Relaxed structures from a DFT study of these cases:
- a single Ag adatom on bare TiN(100)
- a 2-atom Ag cluster on bare TiN(100)
- a 3-atom Ag cluster on bare TiN(100)
- a 4-atom Ag cluster on bare TiN(100)
- a 5-atom Ag cluster on bare TiN(100)
- a 6-atom Ag cluster on bare TiN(100)

They can include metastable forms and reference structures, such as a clean host or a free molecule. Learned potentials proposed many of the starting structures, and made any amorphous part.

A clean slab (52 N and 52 Ti atoms), relaxed in r2SCAN+rVV10 with the first 52 atoms held:
104
Lattice="10.77 0 0 0 10.77 0 0 0 24.9" pbc="T T F"
N 0 0 2
Ti 2.071 0.414 2
N 4.142 0.829 2
Ti 6.213 1.243 2
N 8.285 1.657 2
Ti 10.356 2.071 2
N 1.657 2.485 2
Ti 3.728 2.9 2
N 5.799 3.314 2
Ti 7.87 3.728 2
N 9.941 4.142 2
Ti 1.243 4.556 2
N 3.314 4.971 2
Ti 5.385 5.385 2
N 7.456 5.799 2
Ti 9.527 6.213 2
N 0.829 6.628 2
Ti 2.9 7.042 2
N 4.971 7.456 2
Ti 7.042 7.87 2
N 9.113 8.285 2
Ti 0.414 8.699 2
N 2.485 9.113 2
Ti 4.556 9.527 2
N 6.628 9.941 2
Ti 8.699 10.356 2
Ti 0 0 4.112
N 2.071 0.414 4.112
Ti 4.142 0.829 4.112
N 6.213 1.243 4.112
Ti 8.285 1.657 4.112
N 10.356 2.071 4.112
Ti 1.657 2.485 4.112
N 3.728 2.9 4.112
Ti 5.799 3.314 4.112
N 7.87 3.728 4.112
Ti 9.941 4.142 4.112
N 1.243 4.556 4.112
Ti 3.314 4.971 4.112
N 5.385 5.385 4.112
Ti 7.456 5.799 4.112
N 9.527 6.213 4.112
Ti 0.829 6.628 4.112
N 2.9 7.042 4.112
Ti 4.971 7.456 4.112
N 7.042 7.87 4.112
Ti 9.113 8.285 4.112
N 0.414 8.699 4.112
Ti 2.485 9.113 4.112
N 4.556 9.527 4.112
Ti 6.628 9.941 4.112
N 8.699 10.356 4.112
N 0 0 6.241
Ti 2.071 0.414 6.228
N 4.142 0.829 6.241
Ti 6.213 1.243 6.228
N 8.285 1.657 6.241
Ti 10.356 2.071 6.228
N 1.657 2.485 6.241
Ti 3.728 2.9 6.228
N 5.799 3.314 6.241
Ti 7.87 3.728 6.228
N 9.941 4.142 6.241
Ti 1.243 4.556 6.228
N 3.314 4.971 6.241
Ti 5.385 5.385 6.228
N 7.456 5.799 6.241
Ti 9.527 6.213 6.228
N 0.829 6.628 6.241
Ti 2.9 7.042 6.228
N 4.971 7.456 6.241
Ti 7.042 7.87 6.228
N 9.113 8.285 6.241
Ti 0.414 8.699 6.228
N 2.485 9.113 6.241
Ti 4.556 9.527 6.228
N 6.628 9.941 6.241
Ti 8.699 10.356 6.228
Ti 0 0 8.237
Ti 4.142 0.829 8.237
Ti 8.285 1.657 8.237
Ti 1.657 2.485 8.237
Ti 5.799 3.314 8.237
Ti 9.941 4.142 8.237
Ti 3.314 4.971 8.237
Ti 7.456 5.799 8.237
Ti 0.829 6.628 8.237
Ti 4.971 7.456 8.237
Ti 9.113 8.285 8.237
Ti 2.485 9.113 8.237
Ti 6.628 9.941 8.237
N 2.071 0.414 8.392
N 6.213 1.243 8.392
N 10.356 2.071 8.392
N 3.728 2.9 8.392
N 7.87 3.728 8.392
N 1.243 4.556 8.392
N 5.385 5.385 8.392
N 9.527 6.213 8.392
N 2.9 7.042 8.392
N 7.042 7.87 8.392
N 0.414 8.699 8.392
N 4.556 9.527 8.392
N 8.699 10.356 8.392

A slab (1 Ag, 52 N and 52 Ti atoms), relaxed in r2SCAN+rVV10 with the first 52 atoms held:
105
Lattice="10.77 0 0 0 10.77 0 0 0 24.9" pbc="T T F"
N 0 0 2
Ti 2.071 0.414 2
N 4.142 0.828 2
Ti 6.214 1.243 2
N 8.285 1.657 2
Ti 10.356 2.071 2
N 1.657 2.485 2
Ti 3.728 2.9 2
N 5.799 3.314 2
Ti 7.87 3.728 2
N 9.942 4.142 2
Ti 1.243 4.556 2
N 3.314 4.971 2
Ti 5.385 5.385 2
N 7.456 5.799 2
Ti 9.527 6.214 2
N 0.828 6.628 2
Ti 2.9 7.042 2
N 4.971 7.456 2
Ti 7.042 7.87 2
N 9.113 8.285 2
Ti 0.414 8.699 2
N 2.485 9.113 2
Ti 4.556 9.527 2
N 6.628 9.942 2
Ti 8.699 10.356 2
Ti 0 0 4.112
N 2.071 0.414 4.112
Ti 4.142 0.828 4.112
N 6.214 1.243 4.112
Ti 8.285 1.657 4.112
N 10.356 2.071 4.112
Ti 1.657 2.485 4.112
N 3.728 2.9 4.112
Ti 5.799 3.314 4.112
N 7.87 3.728 4.112
Ti 9.942 4.142 4.112
N 1.243 4.556 4.112
Ti 3.314 4.971 4.112
N 5.385 5.385 4.112
Ti 7.456 5.799 4.112
N 9.527 6.214 4.112
Ti 0.828 6.628 4.112
N 2.9 7.042 4.112
Ti 4.971 7.456 4.112
N 7.042 7.87 4.112
Ti 9.113 8.285 4.112
N 0.414 8.699 4.112
Ti 2.485 9.113 4.112
N 4.556 9.527 4.112
Ti 6.628 9.942 4.112
N 8.699 10.356 4.112
Ti 2.068 0.413 6.231
N 4.143 0.829 6.24
Ti 6.216 1.248 6.227
N 8.285 1.657 6.24
Ti 10.353 2.066 6.227
N 1.657 2.485 6.24
Ti 3.731 2.901 6.23
N 5.801 3.317 6.244
Ti 7.869 3.741 6.233
N 9.942 4.142 6.242
Ti 1.243 4.555 6.228
N 3.316 4.972 6.24
Ti 5.397 5.389 6.234
Ti 9.516 6.221 6.223
N 0.828 6.627 6.241
Ti 2.9 7.042 6.224
N 4.971 7.457 6.241
Ti 7.053 7.863 6.225
Ti 0.403 8.695 6.234
N 2.483 9.112 6.24
Ti 4.557 9.529 6.228
N 6.627 9.942 6.242
Ti 8.7 10.343 6.234
N 10.768 10.767 6.245
N 7.457 5.801 6.261
N 9.111 8.283 6.261
Ti 4.144 0.83 8.237
Ti 8.284 1.657 8.237
Ti 1.656 2.484 8.237
Ti 5.804 3.322 8.245
Ti 9.942 4.142 8.24
Ti 3.316 4.974 8.237
Ti 0.828 6.625 8.239
Ti 4.971 7.46 8.238
Ti 2.483 9.111 8.237
Ti 6.627 9.942 8.239
Ti 10.764 10.763 8.245
Ti 7.463 5.808 8.326
N 9.559 6.192 8.308
N 7.01 7.892 8.312
Ti 9.108 8.274 8.325
N 2.071 0.413 8.392
N 6.212 1.248 8.389
N 10.357 2.067 8.389
N 3.728 2.901 8.392
N 7.875 3.726 8.392
N 1.246 4.553 8.39
N 5.382 5.389 8.393
N 2.899 7.042 8.387
N 0.417 8.695 8.393
N 4.553 9.531 8.391
N 8.694 10.358 8.393
Ag 8.317 7.017 10.793

A slab (1 Ag, 52 N and 52 Ti atoms), relaxed in r2SCAN+rVV10 with the first 52 atoms held:
105
Lattice="10.77 0 0 0 10.77 0 0 0 24.9" pbc="T T F"
N 0 0 2
Ti 2.071 0.414 2
N 4.142 0.828 2
Ti 6.214 1.243 2
N 8.285 1.657 2
Ti 10.356 2.071 2
N 1.657 2.485 2
Ti 3.728 2.9 2
N 5.799 3.314 2
Ti 7.87 3.728 2
N 9.942 4.142 2
Ti 1.243 4.556 2
N 3.314 4.971 2
Ti 5.385 5.385 2
N 7.456 5.799 2
Ti 9.527 6.214 2
N 0.828 6.628 2
Ti 2.9 7.042 2
N 4.971 7.456 2
Ti 7.042 7.87 2
N 9.113 8.285 2
Ti 0.414 8.699 2
N 2.485 9.113 2
Ti 4.556 9.527 2
N 6.628 9.942 2
Ti 8.699 10.356 2
Ti 0 0 4.112
N 2.071 0.414 4.112
Ti 4.142 0.828 4.112
N 6.214 1.243 4.112
Ti 8.285 1.657 4.112
N 10.356 2.071 4.112
Ti 1.657 2.485 4.112
N 3.728 2.9 4.112
Ti 5.799 3.314 4.112
N 7.87 3.728 4.112
Ti 9.942 4.142 4.112
N 1.243 4.556 4.112
Ti 3.314 4.971 4.112
N 5.385 5.385 4.112
Ti 7.456 5.799 4.112
N 9.527 6.214 4.112
Ti 0.828 6.628 4.112
N 2.9 7.042 4.112
Ti 4.971 7.456 4.112
N 7.042 7.87 4.112
Ti 9.113 8.285 4.112
N 0.414 8.699 4.112
Ti 2.485 9.113 4.112
N 4.556 9.527 4.112
Ti 6.628 9.942 4.112
N 8.699 10.356 4.112
N 0.001 0 6.24
Ti 2.073 0.411 6.231
N 4.143 0.826 6.24
Ti 6.214 1.243 6.224
N 8.284 1.66 6.24
Ti 10.354 2.074 6.231
N 1.656 2.486 6.241
Ti 3.727 2.9 6.229
N 5.798 3.315 6.241
Ti 7.867 3.74 6.234
N 9.938 4.144 6.245
Ti 1.238 4.559 6.227
N 3.313 4.971 6.241
Ti 5.392 5.396 6.223
Ti 9.514 6.212 6.233
N 0.828 6.628 6.24
Ti 2.913 7.043 6.233
Ti 7.035 7.859 6.223
N 9.114 8.285 6.241
Ti 0.419 8.696 6.228
N 2.489 9.111 6.245
Ti 4.561 9.516 6.234
N 6.629 9.941 6.241
Ti 8.7 10.355 6.229
N 7.454 5.801 6.261
N 4.973 7.455 6.261
Ti 4.145 0.826 8.236
Ti 8.282 1.659 8.236
Ti 1.655 2.487 8.237
Ti 5.797 3.314 8.238
Ti 9.932 4.149 8.246
Ti 3.313 4.971 8.239
Ti 0.828 6.628 8.236
Ti 9.114 8.284 8.239
Ti 2.494 9.107 8.245
Ti 6.63 9.941 8.238
Ti 0.001 10.768 8.237
N 5.364 5.354 8.31
Ti 7.445 5.806 8.326
Ti 4.982 7.449 8.325
N 7.063 7.902 8.31
N 2.072 0.414 8.39
N 6.213 1.243 8.386
N 10.355 2.071 8.39
N 3.725 2.896 8.389
N 7.866 3.725 8.392
N 1.238 4.555 8.388
N 9.529 6.219 8.391
N 2.898 7.037 8.391
N 0.419 8.7 8.388
N 4.561 9.53 8.392
N 8.702 10.359 8.389
Ag 6.217 6.625 10.803

A clean slab (52 N and 52 Ti atoms), relaxed in RPBE with the first 52 atoms held:
104
Lattice="10.77 0 0 0 10.77 0 0 0 24.9" pbc="T T F"
N 0 0 2
Ti 2.071 0.414 2
N 4.142 0.829 2
Ti 6.213 1.243 2
N 8.285 1.657 2
Ti 10.356 2.071 2
N 1.657 2.485 2
Ti 3.728 2.9 2
N 5.799 3.314 2
Ti 7.87 3.728 2
N 9.941 4.142 2
Ti 1.243 4.556 2
N 3.314 4.971 2
Ti 5.385 5.385 2
N 7.456 5.799 2
Ti 9.527 6.213 2
N 0.829 6.628 2
Ti 2.9 7.042 2
N 4.971 7.456 2
Ti 7.042 7.87 2
N 9.113 8.285 2
Ti 0.414 8.699 2
N 2.485 9.113 2
Ti 4.556 9.527 2
N 6.628 9.941 2
Ti 8.699 10.356 2
Ti 0 0 4.112
N 2.071 0.414 4.112
Ti 4.142 0.829 4.112
N 6.213 1.243 4.112
Ti 8.285 1.657 4.112
N 10.356 2.071 4.112
Ti 1.657 2.485 4.112
N 3.728 2.9 4.112
Ti 5.799 3.314 4.112
N 7.87 3.728 4.112
Ti 9.941 4.142 4.112
N 1.243 4.556 4.112
Ti 3.314 4.971 4.112
N 5.385 5.385 4.112
Ti 7.456 5.799 4.112
N 9.527 6.213 4.112
Ti 0.829 6.628 4.112
N 2.9 7.042 4.112
Ti 4.971 7.456 4.112
N 7.042 7.87 4.112
Ti 9.113 8.285 4.112
N 0.414 8.699 4.112
Ti 2.485 9.113 4.112
N 4.556 9.527 4.112
Ti 6.628 9.941 4.112
N 8.699 10.356 4.112
N 0 0 6.28
Ti 2.071 0.414 6.275
N 4.142 0.829 6.28
Ti 6.213 1.243 6.275
N 8.285 1.657 6.28
Ti 10.356 2.071 6.275
N 1.657 2.485 6.28
Ti 3.728 2.9 6.275
N 5.799 3.314 6.28
Ti 7.87 3.728 6.275
N 9.941 4.142 6.28
Ti 1.243 4.556 6.275
N 3.314 4.971 6.28
Ti 5.385 5.385 6.275
N 7.456 5.799 6.28
Ti 9.527 6.213 6.275
N 0.829 6.628 6.28
Ti 2.9 7.042 6.275
N 4.971 7.456 6.28
Ti 7.042 7.87 6.275
N 9.113 8.285 6.28
Ti 0.414 8.699 6.275
N 2.485 9.113 6.28
Ti 4.556 9.527 6.275
N 6.628 9.941 6.28
Ti 8.699 10.356 6.275
Ti 0 0 8.306
Ti 4.142 0.829 8.306
Ti 8.285 1.657 8.306
Ti 1.657 2.485 8.306
Ti 5.799 3.314 8.306
Ti 9.941 4.142 8.306
Ti 3.314 4.971 8.306
Ti 7.456 5.799 8.306
Ti 0.829 6.628 8.306
Ti 4.971 7.456 8.306
Ti 9.113 8.285 8.306
Ti 2.485 9.113 8.306
Ti 6.628 9.941 8.306
N 2.071 0.414 8.483
N 6.213 1.243 8.483
N 10.356 2.071 8.483
N 3.728 2.9 8.483
N 7.87 3.728 8.483
N 1.243 4.556 8.483
N 5.385 5.385 8.483
N 9.527 6.213 8.483
N 2.9 7.042 8.483
N 7.042 7.87 8.483
N 0.414 8.699 8.483
N 4.556 9.527 8.483
N 8.699 10.356 8.483

A slab (1 Ag, 52 N and 52 Ti atoms), relaxed in RPBE with the first 52 atoms held:
105
Lattice="10.77 0 0 0 10.77 0 0 0 24.9" pbc="T T F"
N 0 0 2
Ti 2.071 0.414 2
N 4.142 0.828 2
Ti 6.214 1.243 2
N 8.285 1.657 2
Ti 10.356 2.071 2
N 1.657 2.485 2
Ti 3.728 2.9 2
N 5.799 3.314 2
Ti 7.87 3.728 2
N 9.942 4.142 2
Ti 1.243 4.556 2
N 3.314 4.971 2
Ti 5.385 5.385 2
N 7.456 5.799 2
Ti 9.527 6.214 2
N 0.828 6.628 2
Ti 2.9 7.042 2
N 4.971 7.456 2
Ti 7.042 7.87 2
N 9.113 8.285 2
Ti 0.414 8.699 2
N 2.485 9.113 2
Ti 4.556 9.527 2
N 6.628 9.942 2
Ti 8.699 10.356 2
Ti 0 0 4.112
N 2.071 0.414 4.112
Ti 4.142 0.828 4.112
N 6.214 1.243 4.112
Ti 8.285 1.657 4.112
N 10.356 2.071 4.112
Ti 1.657 2.485 4.112
N 3.728 2.9 4.112
Ti 5.799 3.314 4.112
N 7.87 3.728 4.112
Ti 9.942 4.142 4.112
N 1.243 4.556 4.112
Ti 3.314 4.971 4.112
N 5.385 5.385 4.112
Ti 7.456 5.799 4.112
N 9.527 6.214 4.112
Ti 0.828 6.628 4.112
N 2.9 7.042 4.112
Ti 4.971 7.456 4.112
N 7.042 7.87 4.112
Ti 9.113 8.285 4.112
N 0.414 8.699 4.112
Ti 2.485 9.113 4.112
N 4.556 9.527 4.112
Ti 6.628 9.942 4.112
N 8.699 10.356 4.112
N 0.001 0 6.279
Ti 2.073 0.411 6.277
N 4.143 0.826 6.278
Ti 6.213 1.243 6.27
N 8.284 1.66 6.278
Ti 10.354 2.074 6.277
N 1.656 2.486 6.279
Ti 3.727 2.9 6.275
N 5.798 3.315 6.279
Ti 7.867 3.74 6.282
N 9.938 4.144 6.285
Ti 1.238 4.559 6.274
N 3.314 4.971 6.28
Ti 5.392 5.396 6.272
N 7.454 5.801 6.303
Ti 9.514 6.212 6.282
N 0.828 6.628 6.278
Ti 2.913 7.044 6.281
N 4.973 7.455 6.303
Ti 7.035 7.859 6.272
N 9.113 8.285 6.28
Ti 0.419 8.696 6.274
N 2.489 9.111 6.285
Ti 4.561 9.515 6.282
N 6.629 9.94 6.279
Ti 8.7 10.356 6.275
Ti 4.144 0.826 8.304
Ti 8.283 1.659 8.304
Ti 1.655 2.487 8.305
Ti 5.797 3.313 8.306
Ti 9.933 4.148 8.314
Ti 3.312 4.97 8.306
Ti 0.828 6.628 8.304
Ti 9.116 8.286 8.306
Ti 2.494 9.107 8.314
Ti 6.63 9.943 8.305
Ti 0.002 10.769 8.305
N 5.366 5.357 8.399
Ti 7.441 5.808 8.403
Ti 4.986 7.447 8.402
N 7.061 7.898 8.401
N 2.072 0.414 8.48
N 6.213 1.243 8.475
N 10.355 2.071 8.48
N 3.725 2.897 8.479
N 7.866 3.725 8.482
N 1.238 4.555 8.478
N 9.529 6.219 8.481
N 2.897 7.037 8.481
N 0.419 8.7 8.478
N 4.561 9.53 8.483
N 8.702 10.359 8.479
Ag 6.204 6.604 11.066

A clean slab (52 N and 52 Ti atoms), relaxed in PBEsol with the first 52 atoms held:
104
Lattice="10.77 0 0 0 10.77 0 0 0 24.9" pbc="T T F"
N 0 0 2
Ti 2.071 0.414 2
N 4.142 0.829 2
Ti 6.213 1.243 2
N 8.285 1.657 2
Ti 10.356 2.071 2
N 1.657 2.485 2
Ti 3.728 2.9 2
N 5.799 3.314 2
Ti 7.87 3.728 2
N 9.941 4.142 2
Ti 1.243 4.556 2
N 3.314 4.971 2
Ti 5.385 5.385 2
N 7.456 5.799 2
Ti 9.527 6.213 2
N 0.829 6.628 2
Ti 2.9 7.042 2
N 4.971 7.456 2
Ti 7.042 7.87 2
N 9.113 8.285 2
Ti 0.414 8.699 2
N 2.485 9.113 2
Ti 4.556 9.527 2
N 6.628 9.941 2
Ti 8.699 10.356 2
Ti 0 0 4.112
N 2.071 0.414 4.112
Ti 4.142 0.829 4.112
N 6.213 1.243 4.112
Ti 8.285 1.657 4.112
N 10.356 2.071 4.112
Ti 1.657 2.485 4.112
N 3.728 2.9 4.112
Ti 5.799 3.314 4.112
N 7.87 3.728 4.112
Ti 9.941 4.142 4.112
N 1.243 4.556 4.112
Ti 3.314 4.971 4.112
N 5.385 5.385 4.112
Ti 7.456 5.799 4.112
N 9.527 6.213 4.112
Ti 0.829 6.628 4.112
N 2.9 7.042 4.112
Ti 4.971 7.456 4.112
N 7.042 7.87 4.112
Ti 9.113 8.285 4.112
N 0.414 8.699 4.112
Ti 2.485 9.113 4.112
N 4.556 9.527 4.112
Ti 6.628 9.941 4.112
N 8.699 10.356 4.112
N 0 0 6.221
Ti 2.071 0.414 6.207
N 4.142 0.829 6.221
Ti 6.213 1.243 6.207
N 8.285 1.657 6.221
Ti 10.356 2.071 6.207
N 1.657 2.485 6.221
Ti 3.728 2.9 6.207
N 5.799 3.314 6.221
Ti 7.87 3.728 6.207
N 9.941 4.142 6.221
Ti 1.243 4.556 6.207
N 3.314 4.971 6.221
Ti 5.385 5.385 6.207
N 7.456 5.799 6.221
Ti 9.527 6.213 6.207
N 0.829 6.628 6.221
Ti 2.9 7.042 6.207
N 4.971 7.456 6.221
Ti 7.042 7.87 6.207
N 9.113 8.285 6.221
Ti 0.414 8.699 6.207
N 2.485 9.113 6.221
Ti 4.556 9.527 6.207
N 6.628 9.941 6.221
Ti 8.699 10.356 6.207
Ti 0 0 8.2
Ti 4.142 0.829 8.2
Ti 8.285 1.657 8.2
Ti 1.657 2.485 8.2
Ti 5.799 3.314 8.2
Ti 9.941 4.142 8.2
Ti 3.314 4.971 8.2
Ti 7.456 5.799 8.2
Ti 0.829 6.628 8.2
Ti 4.971 7.456 8.2
Ti 9.113 8.285 8.2
Ti 2.485 9.113 8.2
Ti 6.628 9.941 8.2
N 2.071 0.414 8.36
N 6.213 1.243 8.36
N 10.356 2.071 8.36
N 3.728 2.9 8.36
N 7.87 3.728 8.36
N 1.243 4.556 8.36
N 5.385 5.385 8.36
N 9.527 6.213 8.36
N 2.9 7.042 8.36
N 7.042 7.87 8.36
N 0.414 8.699 8.36
N 4.556 9.527 8.36
N 8.699 10.356 8.36

A slab (1 Ag, 52 N and 52 Ti atoms), relaxed in PBEsol with the first 52 atoms held:
105
Lattice="10.77 0 0 0 10.77 0 0 0 24.9" pbc="T T F"
N 0 0 2
Ti 2.071 0.414 2
N 4.142 0.828 2
Ti 6.214 1.243 2
N 8.285 1.657 2
Ti 10.356 2.071 2
N 1.657 2.485 2
Ti 3.728 2.9 2
N 5.799 3.314 2
Ti 7.87 3.728 2
N 9.942 4.142 2
Ti 1.243 4.556 2
N 3.314 4.971 2
Ti 5.385 5.385 2
N 7.456 5.799 2
Ti 9.527 6.214 2
N 0.828 6.628 2
Ti 2.9 7.042 2
N 4.971 7.456 2
Ti 7.042 7.87 2
N 9.113 8.285 2
Ti 0.414 8.699 2
N 2.485 9.113 2
Ti 4.556 9.527 2
N 6.628 9.942 2
Ti 8.699 10.356 2
Ti 0 0 4.112
N 2.071 0.414 4.112
Ti 4.142 0.828 4.112
N 6.214 1.243 4.112
Ti 8.285 1.657 4.112
N 10.356 2.071 4.112
Ti 1.657 2.485 4.112
N 3.728 2.9 4.112
Ti 5.799 3.314 4.112
N 7.87 3.728 4.112
Ti 9.942 4.142 4.112
N 1.243 4.556 4.112
Ti 3.314 4.971 4.112
N 5.385 5.385 4.112
Ti 7.456 5.799 4.112
N 9.527 6.214 4.112
Ti 0.828 6.628 4.112
N 2.9 7.042 4.112
Ti 4.971 7.456 4.112
N 7.042 7.87 4.112
Ti 9.113 8.285 4.112
N 0.414 8.699 4.112
Ti 2.485 9.113 4.112
N 4.556 9.527 4.112
Ti 6.628 9.942 4.112
N 8.699 10.356 4.112
N 0.001 0 6.22
Ti 2.073 0.411 6.209
N 4.143 0.825 6.22
Ti 6.213 1.243 6.204
N 8.284 1.66 6.22
Ti 10.354 2.074 6.209
N 1.656 2.486 6.22
Ti 3.727 2.899 6.207
N 5.798 3.315 6.221
Ti 7.866 3.741 6.213
N 9.938 4.144 6.225
Ti 1.238 4.559 6.206
N 3.314 4.971 6.221
Ti 5.393 5.396 6.204
N 7.454 5.801 6.241
Ti 9.513 6.212 6.212
N 0.828 6.628 6.22
Ti 2.913 7.044 6.212
N 4.973 7.455 6.241
Ti 7.035 7.859 6.204
N 9.113 8.285 6.221
Ti 0.419 8.697 6.206
N 2.489 9.111 6.225
Ti 4.561 9.515 6.213
N 6.629 9.94 6.221
Ti 8.7 10.356 6.207
Ti 4.144 0.825 8.199
Ti 8.283 1.66 8.199
Ti 1.656 2.487 8.2
Ti 5.796 3.314 8.202
Ti 9.934 4.148 8.208
Ti 3.313 4.97 8.202
Ti 0.828 6.628 8.199
Ti 9.114 8.286 8.202
Ti 2.493 9.108 8.208
Ti 6.631 9.941 8.201
Ti 0.001 10.769 8.2
N 5.361 5.35 8.287
Ti 7.446 5.806 8.281
Ti 4.981 7.45 8.281
N 7.066 7.905 8.287
N 2.072 0.414 8.358
N 6.213 1.243 8.353
N 10.355 2.071 8.358
N 3.724 2.895 8.356
N 7.867 3.725 8.361
N 1.238 4.555 8.355
N 9.53 6.219 8.36
N 2.897 7.037 8.36
N 0.419 8.7 8.356
N 4.56 9.531 8.361
N 8.703 10.36 8.356
Ag 6.211 6.62 10.718

A slab (2 Ag, 52 N and 52 Ti atoms), relaxed in r2SCAN+rVV10 with the first 52 atoms held:
106
Lattice="10.77 0 0 0 10.77 0 0 0 24.9" pbc="T T F"
N 0 0 2
Ti 2.071 0.414 2
N 4.142 0.828 2
Ti 6.214 1.243 2
N 8.285 1.657 2
Ti 10.356 2.071 2
N 1.657 2.485 2
Ti 3.728 2.9 2
N 5.799 3.314 2
Ti 7.87 3.728 2
N 9.942 4.142 2
Ti 1.243 4.556 2
N 3.314 4.971 2
Ti 5.385 5.385 2
N 7.456 5.799 2
Ti 9.527 6.214 2
N 0.828 6.628 2
Ti 2.9 7.042 2
N 4.971 7.456 2
Ti 7.042 7.87 2
N 9.113 8.285 2
Ti 0.414 8.699 2
N 2.485 9.113 2
Ti 4.556 9.527 2
N 6.628 9.942 2
Ti 8.699 10.356 2
Ti 0 0 4.112
N 2.071 0.414 4.112
Ti 4.142 0.828 4.112
N 6.214 1.243 4.112
Ti 8.285 1.657 4.112
N 10.356 2.071 4.112
Ti 1.657 2.485 4.112
N 3.728 2.9 4.112
Ti 5.799 3.314 4.112
N 7.87 3.728 4.112
Ti 9.942 4.142 4.112
N 1.243 4.556 4.112
Ti 3.314 4.971 4.112
N 5.385 5.385 4.112
Ti 7.456 5.799 4.112
N 9.527 6.214 4.112
Ti 0.828 6.628 4.112
N 2.9 7.042 4.112
Ti 4.971 7.456 4.112
N 7.042 7.87 4.112
Ti 9.113 8.285 4.112
N 0.414 8.699 4.112
Ti 2.485 9.113 4.112
N 4.556 9.527 4.112
Ti 6.628 9.942 4.112
N 8.699 10.356 4.112
Ti 2.064 0.411 6.234
N 4.141 0.829 6.239
Ti 6.215 1.249 6.226
N 8.284 1.658 6.243
Ti 10.355 2.06 6.23
N 1.656 2.482 6.245
Ti 3.728 2.899 6.231
N 5.8 3.317 6.245
Ti 7.872 3.74 6.229
N 9.942 4.141 6.242
Ti 1.242 4.55 6.225
N 3.315 4.97 6.239
Ti 5.392 5.389 6.234
Ti 9.52 6.224 6.23
N 0.827 6.628 6.24
Ti 2.9 7.04 6.223
N 4.973 7.457 6.244
Ti 7.054 7.865 6.23
Ti 0.402 8.704 6.231
N 2.484 9.112 6.243
Ti 4.556 9.528 6.224
N 6.629 9.942 6.239
Ti 8.707 10.345 6.23
N 7.458 5.802 6.267
N 9.113 8.284 6.259
N 10.769 10.767 6.266
Ti 4.141 0.827 8.237
Ti 8.282 1.662 8.242
Ti 1.655 2.48 8.245
Ti 5.8 3.319 8.245
Ti 9.945 4.138 8.24
Ti 3.315 4.971 8.237
Ti 0.825 6.628 8.236
Ti 4.971 7.46 8.242
Ti 2.486 9.109 8.24
Ti 6.633 9.941 8.235
Ti 0 0 8.303
Ti 7.456 5.796 8.305
N 9.558 6.196 8.342
N 7.012 7.893 8.335
N 0.442 8.678 8.342
N 8.666 10.376 8.335
N 2.075 0.412 8.394
N 6.211 1.248 8.388
N 10.355 2.071 8.391
N 3.728 2.899 8.392
N 7.872 3.728 8.392
N 1.245 4.551 8.387
N 5.381 5.386 8.393
N 2.902 7.04 8.387
Ti 9.115 8.282 8.352
N 4.554 9.528 8.387
Ag 8.279 7.206 10.83
Ag 9.772 9.455 10.833

A slab (2 Ag, 52 N and 52 Ti atoms), relaxed in r2SCAN+rVV10 with the first 52 atoms held:
106
Lattice="10.77 0 0 0 10.77 0 0 0 24.9" pbc="T T F"
N 0 0 2
Ti 2.071 0.414 2
N 4.142 0.828 2
Ti 6.214 1.243 2
N 8.285 1.657 2
Ti 10.356 2.071 2
N 1.657 2.485 2
Ti 3.728 2.9 2
N 5.799 3.314 2
Ti 7.87 3.728 2
N 9.942 4.142 2
Ti 1.243 4.556 2
N 3.314 4.971 2
Ti 5.385 5.385 2
N 7.456 5.799 2
Ti 9.527 6.214 2
N 0.828 6.628 2
Ti 2.9 7.042 2
N 4.971 7.456 2
Ti 7.042 7.87 2
N 9.113 8.285 2
Ti 0.414 8.699 2
N 2.485 9.113 2
Ti 4.556 9.527 2
N 6.628 9.942 2
Ti 8.699 10.356 2
Ti 0 0 4.112
N 2.071 0.414 4.112
Ti 4.142 0.828 4.112
N 6.214 1.243 4.112
Ti 8.285 1.657 4.112
N 10.356 2.071 4.112
Ti 1.657 2.485 4.112
N 3.728 2.9 4.112
Ti 5.799 3.314 4.112
N 7.87 3.728 4.112
Ti 9.942 4.142 4.112
N 1.243 4.556 4.112
Ti 3.314 4.971 4.112
N 5.385 5.385 4.112
Ti 7.456 5.799 4.112
N 9.527 6.214 4.112
Ti 0.828 6.628 4.112
N 2.9 7.042 4.112
Ti 4.971 7.456 4.112
N 7.042 7.87 4.112
Ti 9.113 8.285 4.112
N 0.414 8.699 4.112
Ti 2.485 9.113 4.112
N 4.556 9.527 4.112
Ti 6.628 9.942 4.112
N 8.699 10.356 4.112
N 0.003 -0.001 6.245
Ti 2.075 0.408 6.232
N 4.144 0.827 6.242
Ti 6.215 1.243 6.224
N 8.285 1.658 6.239
Ti 10.356 2.072 6.231
N 1.657 2.485 6.239
Ti 3.727 2.899 6.223
N 5.798 3.316 6.243
Ti 7.868 3.735 6.233
N 9.939 4.144 6.245
Ti 1.237 4.558 6.225
N 3.314 4.972 6.24
Ti 5.39 5.397 6.23
Ti 9.516 6.214 6.23
N 0.828 6.628 6.243
Ti 2.909 7.05 6.23
Ti 7.032 7.863 6.23
N 9.115 8.285 6.243
Ti 0.425 8.698 6.229
Ti 4.552 9.515 6.23
N 6.628 9.94 6.24
Ti 8.705 10.355 6.225
N 7.454 5.8 6.266
N 4.971 7.457 6.259
N 2.487 9.112 6.267
Ti 4.147 0.83 8.24
Ti 8.284 1.658 8.237
Ti 1.658 2.484 8.236
Ti 5.796 3.313 8.24
Ti 9.937 4.146 8.245
Ti 3.315 4.976 8.237
Ti 0.825 6.625 8.242
Ti 9.12 8.287 8.242
Ti 6.629 9.935 8.236
Ti 0.004 10.768 8.245
N 5.365 5.358 8.337
Ti 7.456 5.799 8.303
N 2.881 7.008 8.338
N 7.061 7.902 8.339
Ti 2.483 9.117 8.306
N 4.578 9.556 8.34
N 2.073 0.419 8.392
N 6.215 1.245 8.386
N 10.356 2.072 8.391
N 3.727 2.898 8.385
N 7.869 3.724 8.393
N 1.238 4.554 8.386
N 9.527 6.215 8.393
Ti 4.97 7.457 8.352
N 0.416 8.698 8.394
N 8.704 10.359 8.385
Ag 6.11 6.761 10.834
Ag 3.776 8.116 10.825
